Relaxed structures from a DFT study of the aqueous equilibrium [SrF(H2O)7]⁺ ⇌ [SrF(OH)(H2O)6] + H⁺

They can include metastable forms and fragments. Learned potentials proposed many of the starting structures.

A dissolved species (1 F, 14 H, 7 O and 1 Sr atoms, charge +1, singlet), relaxed in B3LYP-D4 in a continuum of water:
23
pbc="F F F"
Sr 0.001 -0.162 0.223
F -1.189 -1.236 2
O 1.746 1.606 -0.679
O -0.672 0.327 -2.271
O -2.626 -1.212 -0.109
O -1.449 2.011 0.346
O 0.154 -2.573 -0.821
O 2.391 -1.171 0.576
O 0.914 1.148 2.321
H 2.572 1.327 -1.103
H 1.464 2.39 -1.175
H -0.013 0.61 -2.923
H -1.272 -0.258 -2.76
H -2.31 -1.323 0.83
H -3.366 -0.589 -0.063
H -1.694 2.403 1.198
H -2.22 2.148 -0.225
H 0.92 -2.881 -1.328
H -0.615 -2.954 -1.273
H 3.033 -0.724 1.148
H 2.529 -2.117 0.735
H 1.307 2.028 2.216
H 0.395 1.201 3.138

A dissolved species (1 F, 12 H, 6 O and 1 Sr atoms, charge +1, singlet), relaxed in B3LYP-D4 in a continuum of water:
20
pbc="F F F"
Sr 0.166 -0.388 0.208
F 0.874 -2.338 1.221
O -0.581 1.72 -1.167
O -2.1 -1.307 -0.716
O 0.728 -1.419 -2.149
O 2.485 0.546 -0.547
O -1.748 0.14 1.906
O 1.07 1.22 2.059
H -1.496 2.032 -1.239
H -0.036 2.517 -1.258
H -2.892 -1.473 -0.182
H -2.156 -1.934 -1.453
H 0.51 -0.93 -2.958
H 0.52 -2.343 -2.357
H 3 0.158 -1.271
H 3.136 0.98 0.025
H -2.571 -0.371 1.951
H -1.599 0.459 2.809
H 0.683 1.285 2.946
H 2.006 1.445 2.174

A dissolved species (1 F, 10 H, 5 O and 1 Sr atoms, charge +1, singlet), relaxed in B3LYP-D4 in a continuum of water:
17
pbc="F F F"
Sr 0.287 -0.406 0.27
F 1.562 -1.961 1.365
O -0.924 -2.187 -1.12
O 0.666 1.75 1.61
O -0.821 1.011 -1.617
O 2.368 0.239 -1.089
O -1.817 -0.359 1.742
H -0.878 -3.145 -0.976
H -1.707 -2.049 -1.676
H 0.205 2.018 2.42
H 1.47 2.291 1.583
H -0.752 1.977 -1.678
H -0.911 0.709 -2.535
H 3.282 0.005 -0.866
H 2.437 0.957 -1.738
H -1.984 0.212 2.508
H -2.483 -1.062 1.797

A dissolved species (1 F, 12 H, 6 O and 1 Sr atoms, charge +1, singlet), relaxed in B3LYP-D4 in a continuum of water:
20
pbc="F F F"
Sr 0.393 0.144 -0.199
F 2.231 0.624 -1.508
O 1.302 0.661 2.186
O -1.779 -0.746 0.981
O -1.398 1.086 -1.849
O 1.449 -2.021 0.835
O -0.188 -1.852 -1.813
O -0.171 2.613 0.434
H 1.433 1.546 2.559
H 1.879 0.079 2.703
H -1.767 -1.498 1.594
H -2.626 -0.82 0.514
H -1.639 2.02 -1.944
H -1.622 0.676 -2.698
H 1.61 -2.81 0.293
H 2.156 -2.021 1.498
H 0.037 -1.816 -2.756
H -1.066 -2.262 -1.784
H -0.474 3.282 -0.199
H 0.242 3.114 1.154

A dissolved species with 12 outer waters (1 F, 38 H, 19 O and 1 Sr atoms, charge +1, singlet), relaxed in B3LYP-D4 in a continuum of water:
59
pbc="F F F"
Sr -0.087 -0.564 0.088
F -0.738 -1.284 2.35
O 2.036 0.297 -1.368
O -0.782 -0.42 -2.511
O -2.801 -0.516 -0.083
O -0.828 1.954 0.149
O -0.829 -3.02 -0.625
O 1.93 -2.301 0.45
O 1.69 0.745 1.726
H 2.847 0.188 -0.829
H 1.906 1.266 -1.482
H -0.038 -0.765 -3.054
H -1.53 -1.041 -2.649
H -3.183 -0.769 0.791
H -3.152 0.373 -0.308
H -0.765 2.395 1.034
H -1.743 2.115 -0.177
H -0.096 -3.389 -1.167
H -1.598 -2.982 -1.227
H 2.772 -1.817 0.58
H 1.734 -2.76 1.302
H 1.854 1.701 1.553
H 1.312 0.724 2.631
O 0.89 -3.322 2.783
H 0.24 -2.575 2.738
H 1.394 -3.173 3.596
O 2.067 3.453 1.268
H 2.947 3.835 1.405
H 1.909 3.46 0.295
O -1.933 1.917 -3.35
H -1.266 2.619 -3.385
H -1.434 1.1 -3.095
O 3.888 -0.365 0.639
H 3.255 0.086 1.25
H 4.779 -0.211 0.985
O 1.569 -3.682 -1.915
H 1.875 -3.274 -1.073
H 1.633 -2.949 -2.564
O 1.237 2.942 -1.3
H 1.021 3.553 -2.02
H 0.376 2.677 -0.885
O -0.424 3.132 2.597
H 0.48 3.386 2.32
H -0.3 2.333 3.154
O -2.961 -2.126 -2.229
H -3.808 -2.306 -2.662
H -3.151 -1.557 -1.441
O -0.019 0.675 3.917
H -0.369 -0.121 3.435
H 0.112 0.407 4.838
O -3.307 2.045 -1.019
H -2.919 2.092 -1.931
H -3.979 2.74 -0.96
O 1.633 -1.339 -3.486
H 2.104 -1.14 -4.309
H 1.968 -0.699 -2.809
O -3.353 -1.467 2.429
H -3.699 -0.849 3.091
H -2.366 -1.423 2.52

A dissolved species (1 F, 13 H, 7 O and 1 Sr atoms, singlet), relaxed in B3LYP-D4 in a continuum of water:
22
pbc="F F F"
Sr 0.052 -0.149 -0.098
F 1.457 -1.938 -0.992
O -0.07 -2.703 0.981
O -2.112 -1.348 -0.868
O -1.867 1.814 -0.346
O -0.396 0.603 2.323
O -0.274 1.145 -2.259
O 2.471 -0.693 1.076
O 1.636 1.955 -0.751
H -2.875 -0.891 -1.255
H -1.21 1.035 2.626
H 0.414 -2.893 1.798
H 2.472 -1.29 0.29
H 1.001 1.866 -1.529
H -1.414 1.745 -1.244
H -0.392 0.972 -3.202
H 0.605 -2.761 0.261
H 3.196 -0.067 0.931
H -0.011 0.199 3.116
H -1.685 2.71 -0.03
H 1.475 2.834 -0.375
H -2.474 -2.146 -0.452

A dissolved species (1 F, 11 H, 6 O and 1 Sr atoms, singlet), relaxed in B3LYP-D4 in a continuum of water:
19
pbc="F F F"
Sr -0.008 -0.026 -0.268
F 1.059 -2.033 -1.176
O -0.541 -2.481 0.812
O -2.466 -0.451 -0.893
O -0.769 0.65 2.1
O 0.052 1.424 -2.228
O 2.513 -0.56 0.417
O 0.845 2.558 -0.076
H -3.1 -0.952 -0.356
H -0.48 1.434 2.593
H -0.145 -2.785 1.642
H 2.36 -1.284 -0.237
H 0.589 2.363 -1.041
H 0.552 1.427 -3.055
H 0.128 -2.675 0.109
H 3.275 -0.06 0.09
H -1.108 0.036 2.77
H 0.25 3.261 0.224
H -3.004 0.154 -1.427

A dissolved species (1 F, 13 H, 7 O and 1 Sr atoms, singlet), relaxed in B3LYP-D4 in a continuum of water:
22
pbc="F F F"
Sr -0.051 0.021 -0.011
F -0.511 -0.125 -2.474
O -0.404 2.578 -0.447
O -2.607 0.212 -1.02
O -1.052 -2.4 0.002
O 1.153 -1.383 2.052
O -0.753 0.294 2.343
O 1.62 -1.35 -1.705
O 2.206 1.262 0.412
H -0.088 3.24 0.188
H -1.274 2.9 -0.73
H -3.026 1.083 -1.093
H -2.022 0.129 -1.818
H -1.958 -2.559 -0.304
H -0.952 -2.958 0.789
H 0.414 -0.77 2.405
H 1.979 -1.051 2.433
H -1.566 0.009 2.782
H 0.925 -0.964 -2.298
H 2.455 -0.943 -1.979
H 2.495 2.004 -0.141
H 3.017 0.771 0.617

A dissolved species (1 F, 9 H, 5 O and 1 Sr atoms, singlet), relaxed in B3LYP-D4 in a continuum of water:
16
pbc="F F F"
Sr 0.01 -0.267 0.041
F 0.382 -2.208 1.318
O -0.975 1.685 1.375
O 1.526 -1.122 -2.027
O -2.1 -1.478 1.203
O -0.853 -0.158 -2.218
O 2.037 1.265 0.32
H -1.57 -0.575 -2.713
H 2.205 1.882 1.049
H -1.877 1.7 1.731
H 0.645 -0.79 -2.399
H -2.518 -1.123 2.002
H -0.7 2.615 1.333
H 2.895 1.138 -0.114
H -1.321 -2.003 1.514
H 2.215 -0.562 -2.415

A dissolved species with 12 outer waters (1 F, 37 H, 19 O and 1 Sr atoms, singlet), relaxed in B3LYP-D4 in a continuum of water:
58
pbc="F F F"
Sr 0.108 -0.491 -0.027
F -0.147 -0.096 -2.48
O 0.123 2.225 -0.096
O -2.432 0.572 -0.228
O -1.384 -2.53 -0.709
O 1.179 -2.771 0.997
O -0.651 -0.455 2.405
O 2.379 -1.193 -1.328
O 2.313 0.529 1.188
H 1.022 2.521 -0.362
H -0.508 2.581 -0.759
H -2.661 0.821 0.704
H -2.395 1.42 -0.722
H -2.238 -2.244 -1.102
H -1.629 -3.183 -0.012
H 0.715 -2.951 1.842
H 2.108 -2.562 1.238
H 0.012 0.011 2.937
H 2.136 -1.686 -2.141
H 2.985 -1.764 -0.832
H 2.646 1.224 0.581
H 2.057 0.99 2.024
O -2.682 1.145 2.427
H -2.227 2.007 2.473
H -1.902 0.484 2.486
O -1.881 1.216 -3.894
H -1.415 1.539 -4.679
H -1.213 0.663 -3.401
O 1.863 1.481 -3.208
H 2.493 0.895 -3.653
H 1.113 0.888 -2.942
O -1.971 2.86 -1.763
H -2.538 3.641 -1.84
H -1.994 2.396 -2.641
O 1.048 -2.163 -3.579
H 1.403 -1.908 -4.443
H 0.508 -1.387 -3.278
O 2.769 2.429 -0.832
H 2.55 2.1 -1.743
H 3.31 3.223 -0.948
O -0.616 -2.872 3.108
H -0.66 -1.845 2.89
H -0.586 -2.968 4.07
O -2.094 -4.256 1.335
H -1.58 -3.818 2.064
H -1.693 -5.133 1.235
O -0.612 3.179 2.333
H -0.567 4.146 2.347
H -0.347 2.91 1.415
O 1.374 1.68 3.492
H 1.979 2.195 4.047
H 0.687 2.319 3.18
O -3.709 -1.322 -1.677
H -3.38 -0.574 -1.116
H -4.521 -1.626 -1.245
O 3.755 -1.768 1.336
H 4.258 -1.858 2.159
H 3.343 -0.868 1.368
